Relaxed point defects in MgBeSe2 (I-42d)

Each is one defect in a periodic cell, named by the atoms that it adds and removes. Nearby atoms may have rearranged, and its site needn't be the most stable one. Unless it was free, the lattice is the bulk crystal's, which may come from another functional.

Al in place of one Be atom (AlBe11Mg12Se24, charge +1), loosely relaxed in r2SCAN:
48
Lattice="2.8224 -8.4671 -5.3547 2.8224 8.4671 -5.3547 8.4671 -2.8224 5.3547" pbc="T T T"
Mg 5.609 -2.872 -8.082
Se 7.101 -1.218 -6.763
Se 4.186 1.218 -6.763
Se 4.234 -4.497 -6.69
Be 5.639 -5.651 -5.355
Al 5.639 -0.007 -5.354
Be 5.647 5.643 -5.35
Mg 8.482 -2.866 -5.325
Se 4.492 -7.07 -4.026
Se 6.784 -4.237 -4.012
Se 12.434 -4.233 -4.017
Se 10.127 -1.413 -4.034
Se 4.508 4.218 -4.014
Se 4.416 -1.469 -3.949
Se 6.868 1.45 -3.949
Be 5.692 -8.449 -2.73
Mg 8.465 -5.653 -2.69
Mg 2.855 -5.597 -2.74
Be 11.243 -2.851 -2.724
Be 5.666 -2.868 -2.632
Mg 2.768 0.033 -2.617
Mg 8.52 -0.037 -2.618
Be 5.631 2.857 -2.629
Se 9.869 -3.968 -1.351
Se 9.88 -9.62 -1.34
Se 7.053 -7.32 -1.348
Se 4.234 -3.99 -1.321
Se 1.408 -1.682 -1.321
Se 7.052 -1.674 -1.333
Se 4.241 1.677 -1.33
Se 9.883 1.682 -1.328
Se 7.066 3.983 -1.331
Be 8.468 -8.476 -0.019
Mg 11.236 -5.676 -0.048
Mg 5.702 -5.619 -0.017
Be 8.466 -2.826 0.003
Mg 5.656 0.005 0.004
Mg 11.264 0.035 0.033
Be 8.461 2.816 0.003
Mg 11.277 5.639 -0.007
Se 9.598 -7.056 1.329
Se 3.989 -1.416 1.324
Se 9.618 -1.409 1.336
Se 7.32 1.41 1.341
Se 7.331 -4.226 1.35
Be 8.471 -5.643 2.682
Mg 5.651 -2.817 2.676
Be 8.461 -0.004 2.677

Al in place of one Be atom (AlBe11Mg12Se24, charge -1), relaxed in r2SCAN:
48
Lattice="2.8224 -8.4671 -5.3547 2.8224 8.4671 -5.3547 8.4671 -2.8224 5.3547" pbc="T T T"
Mg 5.635 -0.001 -10.689
Mg 5.564 -2.89 -8.191
Mg 5.597 2.759 -7.989
Se 7.098 -1.259 -7.075
Se 4.209 -4.446 -6.701
Se 4.289 1.084 -6.637
Be 5.619 -5.6 -5.352
Mg 8.361 -2.543 -5.167
Al 6.461 -0.539 -4.791
Se 4.482 -7.018 -4.052
Se 12.407 -4.241 -4.066
Se 4.448 4.23 -4.096
Se 6.761 -4.232 -3.993
Se 10.323 -1.411 -3.987
Se 4.401 -1.481 -3.862
Se 6.842 1.687 -3.823
Be 5.688 -8.459 -2.808
Mg 8.417 -0.146 -2.842
Mg 8.438 -5.625 -2.672
Be 11.258 2.802 -2.656
Mg 8.427 5.67 -2.662
Be 5.613 -2.891 -2.591
Be 11.389 -2.802 -2.641
Mg 2.786 0.072 -2.642
Be 5.59 3.026 -2.597
Se 9.903 -9.602 -1.366
Se 9.805 1.643 -1.381
Se 7.044 -7.335 -1.331
Se 4.209 -4.044 -1.298
Se 9.869 -3.957 -1.338
Se 1.395 -1.656 -1.337
Se 7.038 -1.697 -1.285
Se 4.213 1.743 -1.331
Se 6.951 4.148 -1.227
Mg 11.295 -0.039 -0.129
Mg 5.674 0.052 -0.065
Be 8.402 2.859 -0.056
Be 8.523 -8.463 0.008
Mg 5.685 -5.632 0.029
Mg 11.268 -5.615 0.001
Be 2.813 -2.822 -0.019
Be 8.463 -2.815 0.032
Se 4.029 -1.387 1.241
Se 9.626 -1.369 1.322
Se 7.288 1.445 1.332
Se 9.64 -7.033 1.351
Se 7.319 -4.215 1.381
Be 8.464 0.029 2.651

Al in place of one Be atom (AlBe11Mg12Se24, atomic moments summing to 0.3 μB), loosely relaxed in r2SCAN:
48
Lattice="2.8224 -8.4671 -5.3547 2.8224 8.4671 -5.3547 8.4671 -2.8224 5.3547" pbc="T T T"
Mg 5.638 -0.002 -10.696
Mg 5.577 -2.892 -8.161
Mg 5.653 2.789 -8.017
Se 7.126 -1.251 -7.001
Se 4.221 -4.461 -6.691
Se 4.337 1.07 -6.62
Be 5.638 -5.61 -5.357
Mg 8.374 -2.636 -5.228
Al 6.015 -0.231 -5.119
Se 4.478 4.224 -4.068
Se 4.501 -7.036 -4.05
Se 6.769 -4.217 -3.995
Se 12.418 -4.228 -4.036
Se 10.231 -1.406 -3.966
Se 4.377 -1.486 -3.879
Se 6.87 1.647 -3.876
Be 5.721 -8.444 -2.802
Mg 8.415 -0.07 -2.773
Mg 8.458 -5.628 -2.686
Mg 8.449 5.656 -2.657
Be 5.632 -2.866 -2.61
Be 11.344 -2.842 -2.64
Mg 2.767 0.055 -2.614
Be 11.27 2.802 -2.647
Be 5.606 2.988 -2.591
Se 9.832 1.644 -1.351
Se 9.893 -9.611 -1.343
Se 7.06 -7.326 -1.339
Se 4.225 -4.019 -1.31
Se 9.879 -3.966 -1.328
Se 1.397 -1.673 -1.316
Se 7.056 -1.684 -1.321
Se 4.232 1.721 -1.333
Se 6.991 4.101 -1.239
Mg 11.301 -0.027 -0.059
Be 8.496 -8.474 0.01
Mg 11.243 -5.658 0.004
Mg 5.72 -5.602 -0.004
Be 2.828 -2.82 -0.007
Be 8.472 -2.811 0.024
Mg 5.682 0.035 -0.044
Be 8.429 2.843 -0.025
Se 4.036 -1.4 1.265
Se 9.628 -1.38 1.334
Se 7.308 1.431 1.34
Se 9.622 -7.068 1.372
Se 7.338 -4.214 1.378
Be 8.463 0.019 2.672

Al in place of one Be atom (AlBe11Mg12Se24, charge +1), relaxed in HSE06:
48
Lattice="2.8224 -8.4671 -5.3547 2.8224 8.4671 -5.3547 8.4671 -2.8224 5.3547" pbc="T T T"
Mg 5.604 -2.876 -8.085
Se 7.119 -1.226 -6.778
Se 4.169 1.228 -6.779
Se 4.231 -4.509 -6.692
Be 5.64 -5.649 -5.355
Al 5.639 -0.005 -5.353
Mg 8.487 -2.873 -5.319
Se 4.502 -7.068 -4.029
Se 6.777 -4.24 -4.008
Se 12.424 -4.235 -4.021
Se 10.135 -1.414 -4.036
Se 4.515 4.223 -4.015
Se 4.407 -1.484 -3.934
Se 6.877 1.469 -3.931
Be 5.699 -8.445 -2.736
Mg 8.467 -5.654 -2.69
Mg 2.859 -5.592 -2.743
Be 11.238 -2.856 -2.729
Be 5.67 -2.873 -2.626
Mg 2.763 0.036 -2.613
Mg 8.524 -0.041 -2.614
Be 5.624 2.864 -2.624
Se 9.867 -3.962 -1.351
Se 9.879 -9.612 -1.339
Se 7.058 -7.328 -1.349
Se 4.235 -3.981 -1.318
Se 1.406 -1.69 -1.322
Se 7.053 -1.683 -1.33
Se 4.239 1.686 -1.327
Se 9.884 1.691 -1.329
Se 7.068 3.975 -1.331
Mg 11.231 -5.682 -0.051
Be 8.468 -8.477 -0.019
Mg 5.709 -5.615 -0.022
Be 2.824 -2.821 0.003
Be 8.468 -2.825 0.003
Mg 5.656 0.005 0.004
Mg 11.259 0.04 0.038
Be 8.46 2.813 0.001
Mg 11.278 5.639 -0.007
Se 9.589 -7.058 1.33
Se 3.984 -1.416 1.322
Se 9.608 -1.409 1.337
Se 7.328 1.41 1.34
Se 7.34 -4.223 1.351
Be 8.47 -5.643 2.68
Mg 5.651 -2.816 2.677
Be 8.459 -0.005 2.677

Al in place of one Be atom (AlBe11Mg12Se24, charge -1), relaxed in HSE06:
48
Lattice="2.8224 -8.4671 -5.3547 2.8224 8.4671 -5.3547 8.4671 -2.8224 5.3547" pbc="T T T"
Mg 5.635 -0.006 -10.688
Mg 5.557 -2.891 -8.198
Mg 5.584 2.756 -7.99
Se 7.096 -1.25 -7.08
Se 4.211 -4.46 -6.702
Se 4.282 1.079 -6.635
Be 5.623 -5.601 -5.35
Mg 8.37 -2.548 -5.168
Al 6.475 -0.552 -4.77
Se 4.489 -7.019 -4.055
Se 12.393 -4.233 -4.063
Se 4.455 4.231 -4.092
Se 6.757 -4.23 -3.991
Se 10.334 -1.411 -4.008
Se 4.391 -1.489 -3.853
Se 6.839 1.689 -3.813
Be 5.69 -8.457 -2.811
Mg 8.435 -0.153 -2.836
Mg 8.445 -5.623 -2.67
Be 11.255 2.803 -2.66
Mg 8.424 5.666 -2.659
Be 5.609 -2.894 -2.589
Be 11.385 -2.784 -2.645
Mg 2.777 0.075 -2.633
Be 5.588 3.028 -2.591
Se 9.904 -9.597 -1.366
Se 9.805 1.656 -1.383
Se 7.045 -7.338 -1.336
Se 4.202 -4.038 -1.297
Se 9.872 -3.939 -1.341
Se 1.395 -1.668 -1.339
Se 7.037 -1.708 -1.287
Se 4.218 1.748 -1.327
Se 6.954 4.137 -1.221
Mg 5.677 0.048 -0.058
Mg 11.293 -0.035 -0.14
Be 8.408 2.859 -0.055
Be 8.525 -8.457 -0.001
Mg 5.687 -5.63 0.028
Mg 11.261 -5.618 -0.012
Be 2.811 -2.821 -0.017
Be 8.463 -2.814 0.032
Se 4.021 -1.389 1.243
Se 9.629 -7.028 1.345
Se 9.622 -1.368 1.321
Se 7.3 1.446 1.333
Se 7.325 -4.211 1.381
Be 8.463 0.025 2.651

Al in place of one Be atom (AlBe11Mg12Se24, atomic moments summing to 0.3 μB), relaxed in HSE06:
48
Lattice="2.8224 -8.4671 -5.3547 2.8224 8.4671 -5.3547 8.4671 -2.8224 5.3547" pbc="T T T"
Mg 5.639 -0.004 -10.695
Mg 5.569 -2.895 -8.169
Mg 5.647 2.789 -8.015
Se 7.143 -1.257 -7.005
Se 4.22 -4.474 -6.691
Se 4.319 1.074 -6.629
Be 5.639 -5.61 -5.357
Mg 8.383 -2.644 -5.221
Al 6.014 -0.22 -5.123
Se 4.509 -7.034 -4.051
Se 4.484 4.229 -4.065
Se 6.766 -4.221 -3.994
Se 12.406 -4.225 -4.039
Se 10.241 -1.408 -3.974
Se 4.382 -1.495 -3.867
Se 6.875 1.654 -3.859
Be 5.724 -8.441 -2.804
Mg 8.422 -0.079 -2.771
Mg 8.461 -5.629 -2.683
Mg 8.45 5.656 -2.657
Be 5.636 -2.875 -2.607
Be 11.339 -2.84 -2.645
Mg 2.762 0.06 -2.61
Be 11.268 2.804 -2.649
Be 5.603 2.991 -2.588
Se 9.83 1.655 -1.355
Se 9.894 -9.603 -1.342
Se 7.063 -7.334 -1.339
Se 4.222 -4.009 -1.307
Se 9.878 -3.956 -1.328
Se 1.398 -1.682 -1.32
Se 7.055 -1.695 -1.319
Se 4.234 1.728 -1.33
Se 6.994 4.092 -1.238
Mg 11.295 -0.021 -0.063
Be 8.499 -8.474 0.009
Mg 11.237 -5.663 -0.001
Mg 5.727 -5.599 -0.007
Be 2.825 -2.818 -0.007
Be 8.473 -2.811 0.024
Mg 5.682 0.034 -0.04
Be 8.43 2.842 -0.026
Se 4.028 -1.401 1.267
Se 9.619 -1.378 1.334
Se 7.316 1.433 1.34
Se 9.612 -7.065 1.371
Se 7.346 -4.211 1.378
Be 8.461 0.018 2.67

P in place of one Se atom (Be12Mg12PSe23, charge +1), relaxed in r2SCAN:
48
Lattice="2.8224 -8.4671 -5.3547 2.8224 8.4671 -5.3547 8.4671 -2.8224 5.3547" pbc="T T T"
Mg 5.808 -0.055 -10.419
Be 8.257 -0.313 -8.26
Mg 5.601 -2.96 -8.051
Se 6.956 -1.226 -6.769
Se 4.228 1.159 -6.736
Se 4.231 -4.553 -6.638
Mg 8.532 -2.766 -5.499
Mg 2.848 -2.816 -5.379
Be 5.611 0.001 -5.398
Mg 8.317 2.933 -5.366
Be 5.633 5.62 -5.367
Be 5.753 -5.603 -5.332
Mg 2.818 2.772 -5.338
Be 11.695 -0.297 -4.958
Se 6.843 -4.04 -4.129
Se 6.818 1.371 -4.055
Se 12.427 -4.274 -3.969
Se 4.464 -1.364 -4.036
Se 10.132 -1.417 -4.004
Se 4.509 4.177 -4.031
P 4.779 -6.826 -3.813
Mg 8.444 -5.525 -2.864
Be 5.658 -2.739 -2.718
Mg 8.467 0.017 -2.652
Be 5.669 2.774 -2.695
Mg 2.872 -5.605 -2.632
Be 11.267 -2.878 -2.64
Mg 2.812 0.009 -2.646
Be 11.248 2.837 -2.601
Mg 8.534 5.577 -2.594
Se 6.344 -6.968 -2.054
Se 4.212 -3.863 -1.386
Se 9.833 -4.009 -1.332
Se 7.064 -1.65 -1.331
Se 1.392 -1.634 -1.275
Se 9.882 1.647 -1.293
Se 4.265 1.663 -1.332
Se 7.082 3.916 -1.328
Se 9.988 -9.707 -1.194
Be 8.442 -2.835 0.005
Mg 5.639 -0.015 0.017
Be 8.463 2.77 0.042
Se 7.298 -4.289 1.317
Se 4.027 -1.526 1.341
Se 9.632 -7.018 1.367
Se 9.598 -1.441 1.359
Se 7.299 1.359 1.408
Be 8.497 -0.038 2.733

P in place of one Se atom (Be12Mg12PSe23, charge +3), loosely relaxed in r2SCAN:
48
Lattice="2.8224 -8.4671 -5.3547 2.8224 8.4671 -5.3547 8.4671 -2.8224 5.3547" pbc="T T T"
Mg 5.65 -2.754 -8.145
Mg 5.379 3.088 -7.828
Be 8.61 0.063 -7.641
Se 4.255 1.131 -6.793
Se 4.204 -4.347 -6.736
Se 7.037 -1.119 -6.702
Be 5.755 -5.089 -5.533
Be 5.552 5.468 -5.524
Be 5.61 0.052 -5.388
Mg 2.874 8.252 -5.433
Mg 8.458 -2.769 -5.347
P 5.201 -8.134 -4.286
Se 12.392 -4.248 -4.091
Se 10.152 -1.403 -4.051
Se 6.825 1.404 -4.068
Se 4.42 4.149 -4.101
Se 6.794 -4.145 -3.953
Se 4.5 -1.311 -3.997
Be 5.996 3.098 -3.082
Be 11.204 2.773 -2.771
Mg 8.529 -5.598 -2.703
Be 11.259 -2.83 -2.74
Be 5.626 -2.709 -2.674
Mg 2.705 -0.065 -2.712
Mg 8.472 -0.02 -2.702
Mg 8.579 5.577 -2.437
Se 1.392 -1.842 -1.483
Se 4.312 -4.016 -1.37
Se 9.857 -3.907 -1.355
Se 9.848 1.643 -1.39
Se 10.018 -9.631 -1.256
Se 7.233 -7.277 -1.272
Se 7.039 -1.625 -1.335
Se 6.951 3.934 -1.339
Se 3.604 1.349 -0.625
Mg 11.21 -0.094 -0.098
Be 8.56 -8.511 0.04
Mg 5.723 -5.656 -0.006
Mg 11.282 -5.507 0.004
Be 8.443 -2.79 -0.007
Be 8.47 2.754 -0.043
Mg 5.724 -0.065 0.113
Se 3.786 -1.51 1.228
Se 9.616 -6.997 1.255
Se 7.268 -4.177 1.342
Se 9.606 -1.4 1.347
Se 7.327 1.409 1.349
Be 8.49 -0.003 2.663

P in place of one Se atom (Be12Mg12PSe23, charge +2, atomic moments summing to 0.5 μB), relaxed in r2SCAN:
48
Lattice="2.8224 -8.4671 -5.3547 2.8224 8.4671 -5.3547 8.4671 -2.8224 5.3547" pbc="T T T"
Mg 5.648 -2.838 -8.077
Be 8.536 -0.214 -8.05
Se 4.353 1.184 -6.893
Se 4.159 -4.356 -6.673
Se 7.029 -1.172 -6.732
Mg 8.46 -2.804 -5.405
Be 5.638 0.046 -5.444
Be 5.645 5.524 -5.387
Be 5.45 -5.23 -5.179
P 4.874 -7.235 -4.209
Se 12.418 -4.285 -4.056
Se 10.138 -1.406 -4.091
Se 6.87 1.4 -4.105
Se 4.486 -1.262 -3.987
Se 4.457 4.131 -4.046
Se 6.796 -4.086 -3.93
Be 6.027 3.055 -3.051
Mg 2.897 -5.559 -2.876
Be 11.306 -2.805 -2.762
Mg 8.501 -5.58 -2.676
Mg 2.676 -0.068 -2.665
Mg 8.479 -0.026 -2.699
Be 11.278 2.759 -2.713
Be 5.631 -2.691 -2.63
Mg 8.549 5.502 -2.56
Se 7.075 -7.35 -1.47
Se 4.261 -4 -1.407
Se 9.871 -3.856 -1.372
Se 9.884 1.619 -1.374
Se 9.952 -9.648 -1.314
Se 1.405 -1.792 -1.339
Se 7.028 -1.578 -1.285
Se 6.991 3.86 -1.301
Se 3.567 1.37 -0.547
Mg 5.732 -5.65 -0.098
Mg 11.326 -0.087 -0.131
Be 8.493 -8.494 -0.047
Mg 11.255 -5.475 0.002
Be 8.46 -2.77 0.01
Be 8.488 2.718 -0.028
Mg 11.273 5.504 -0.045
Mg 5.656 -0.148 0.283
Se 9.618 -7.032 1.231
Se 7.346 -4.253 1.315
Se 9.654 -1.364 1.346
Se 4.003 -1.684 1.43
Se 7.317 1.416 1.379
Be 8.484 0.012 2.693

P in place of one Se atom (Be24Mg24PSe47, charge -1), relaxed in r2SCAN:
96
Lattice="-8.4671 -8.4671 -5.3547 8.4671 -8.4671 -5.3547 5.6447 -5.6447 10.7093" pbc="T T T"
Mg 0.096 -16.857 -10.632
P 1.712 -15.526 -9.371
Mg 0.095 -14.196 -8.111
Se 1.418 -18.087 -6.688
Se -4.23 -12.448 -6.699
Se 1.398 -12.434 -6.697
Mg 2.817 -19.748 -5.36
Mg -2.801 -14.111 -5.373
Mg 2.817 -14.125 -5.408
Be -5.64 -11.283 -5.36
Be 0.006 -11.288 -5.36
Mg -2.855 -8.469 -5.353
Mg 2.831 -8.472 -5.352
Be 5.649 -11.288 -5.347
Se 4.497 -18.348 -4.02
Se 1.161 -15.522 -4.019
Se -1.148 -12.698 -4.013
Se 4.482 -12.717 -4.027
Se -4.488 -9.895 -4.012
Se 1.155 -9.873 -4.011
Se 6.808 -9.872 -4.033
Se -1.165 -7.058 -4.017
Se 4.494 -7.056 -4.02
Be -5.709 -8.385 -2.758
Mg 2.83 -16.936 -2.686
Be 0.008 -14.114 -2.682
Be 5.648 -14.113 -2.68
Mg -2.825 -11.285 -2.683
Mg 2.828 -11.296 -2.688
Mg 8.475 -11.26 -2.684
Be -0.005 -8.464 -2.678
Be 5.661 -8.471 -2.683
Mg -2.855 -5.648 -2.68
Mg 2.831 -5.646 -2.682
Se 4.235 -20.914 -1.338
Se -1.403 -15.27 -1.339
Se 4.245 -15.276 -1.337
Se 1.419 -12.961 -1.339
Se 7.066 -12.954 -1.348
Se -1.4 -9.627 -1.331
Se 4.233 -9.622 -1.344
Se -4.217 -7.333 -1.337
Se 1.412 -7.31 -1.34
Se 7.058 -7.318 -1.34
Se -1.418 -3.981 -1.343
Be 2.841 -19.753 0
Mg 5.652 -16.971 0.001
Mg 0.01 -16.934 0.007
Be -2.816 -14.113 0.004
Be 2.83 -14.121 -0.001
Be 8.468 -14.114 -0.001
Mg 0.004 -11.3 0.012
Mg 5.654 -11.288 -0.011
Be -2.818 -8.461 0
Be 2.827 -8.465 -0.002
Be 8.472 -8.471 -0.012
Mg -0.004 -5.638 0.001
Se 1.664 -15.512 1.348
Se 7.31 -15.525 1.332
Se -1.662 -12.71 1.348
Se 3.991 -12.703 1.327
Se 9.626 -12.709 1.344
Se 1.676 -9.876 1.336
Se 7.314 -9.88 1.339
Se -1.656 -7.058 1.346
Se 3.985 -7.048 1.333
Se 1.669 -4.233 1.337
Se 3.986 -18.355 1.355
Be 2.828 -16.941 2.669
Be 8.468 -16.943 2.68
Mg -0.003 -14.108 2.731
Mg 5.642 -14.124 2.676
Mg 11.308 -14.115 2.691
Be -2.823 -11.29 2.689
Be 2.829 -11.299 2.673
Be 8.468 -11.294 2.677
Mg -0.004 -8.484 2.693
Mg 5.648 -8.466 2.674
Be 2.822 -5.642 2.675
Se 4.226 -15.78 4.02
Se 9.881 -15.782 4.018
Se 7.056 -12.452 4.017
Se 1.432 -12.43 4.008
Se -1.404 -10.151 4.013
Se 4.24 -10.135 4.011
Se 9.88 -10.136 4.013
Se 1.416 -6.801 4.015
Se 4.237 -4.494 4.019
Be -0.061 -11.382 5.433
Be 5.641 -11.297 5.354
Mg 2.817 -8.476 5.367
Se 1.153 -9.867 6.691
Se 6.802 -9.887 6.687
Se 4.499 -7.062 6.689
Be 5.648 -8.475 8.035
Se 7.042 -7.331 9.372

P in place of one Se atom (Be24Mg24PSe47, atomic moments summing to 0.5 μB), relaxed in r2SCAN:
96
Lattice="-8.4671 -8.4671 -5.3547 8.4671 -8.4671 -5.3547 5.6447 -5.6447 10.7093" pbc="T T T"
Mg -0.038 -16.86 -10.615
Mg -0.044 -14.182 -8.136
Se 1.399 -12.514 -6.762
Se 1.428 -18.086 -6.701
Se -4.245 -12.435 -6.705
Mg 2.825 -14.126 -5.363
Be -5.644 -11.274 -5.351
Be 0.001 -11.328 -5.39
Be 5.638 -11.297 -5.358
Se 4.497 -18.348 -4.016
Se 1.154 -15.528 -4.022
Se -1.154 -12.713 -4.032
Se 4.485 -12.707 -4.021
Se -4.47 -9.885 -4.021
Se 1.154 -9.905 -4.043
Se 6.784 -9.89 -4.008
P -6.634 -7.064 -4.019
Se -1.149 -7.058 -4.025
Se 4.485 -7.057 -4.024
Mg 2.823 -16.937 -2.685
Be -0.002 -14.119 -2.686
Be 5.646 -14.115 -2.681
Mg -2.814 -11.3 -2.682
Mg 2.819 -11.297 -2.682
Mg 8.479 -11.287 -2.677
Be -0.003 -8.483 -2.695
Be 5.631 -8.477 -2.682
Be -5.63 -8.435 -2.695
Mg -2.816 -5.648 -2.678
Mg 2.818 -5.646 -2.684
Se 1.41 -7.326 -1.356
Se 7.054 -7.328 -1.353
Se 4.227 -20.905 -1.342
Se -1.414 -15.264 -1.342
Se 4.232 -15.266 -1.345
Se 1.405 -12.963 -1.345
Se 7.061 -12.96 -1.346
Se -1.407 -9.632 -1.345
Se 4.225 -9.626 -1.345
Se -4.213 -7.316 -1.33
Se -1.409 -3.97 -1.338
Mg 5.654 -16.937 -0.016
Be -2.823 -14.108 -0.002
Be 2.822 -14.11 -0.006
Be 8.473 -14.113 -0.005
Mg -5.643 -11.288 -0.002
Mg 0.004 -11.291 0.002
Mg 5.647 -11.292 -0.012
Be -2.811 -8.475 0.004
Be 2.82 -8.469 -0.007
Be 8.479 -8.478 -0.012
Mg 0.004 -5.65 -0.009
Mg 5.642 -5.643 -0.021
Se 3.961 -18.338 1.314
Se 1.66 -15.518 1.33
Se 7.317 -15.524 1.333
Se -1.667 -12.7 1.334
Se 3.981 -12.7 1.331
Se 9.621 -12.701 1.338
Se 1.67 -9.872 1.336
Se 7.311 -9.877 1.325
Se -1.662 -7.057 1.337
Se 3.977 -7.054 1.325
Se 1.672 -4.233 1.328
Be 8.467 -16.951 2.66
Be 2.813 -16.931 2.666
Mg 0 -14.105 2.679
Mg 5.648 -14.112 2.673
Mg 11.283 -14.12 2.682
Be -2.813 -11.286 2.681
Be 2.829 -11.285 2.665
Be 8.461 -11.288 2.668
Mg -0.002 -8.475 2.685
Mg 5.646 -8.464 2.667
Be 2.827 -5.641 2.668
Se 4.24 -15.799 3.999
Se 9.866 -15.796 4.013
Se 1.43 -12.449 4
Se 7.054 -12.436 4.018
Se -1.401 -10.148 4.022
Se 4.236 -10.131 4.008
Se 9.869 -10.136 4.004
Se 1.416 -6.797 4.005
Se 4.235 -4.491 4.012
Mg 2.83 -14.119 5.341
Mg 8.463 -14.116 5.347
Be 11.276 -11.285 5.34
Mg 2.83 -8.46 5.346
Mg 8.465 -8.466 5.348
Be 0.016 -11.322 5.378
Be 5.644 -11.276 5.358
Se 1.175 -9.874 6.69
Se 6.796 -9.856 6.709
Se 4.491 -7.048 6.696
Be 5.644 -8.434 8.057
Se 7.039 -7.251 9.429
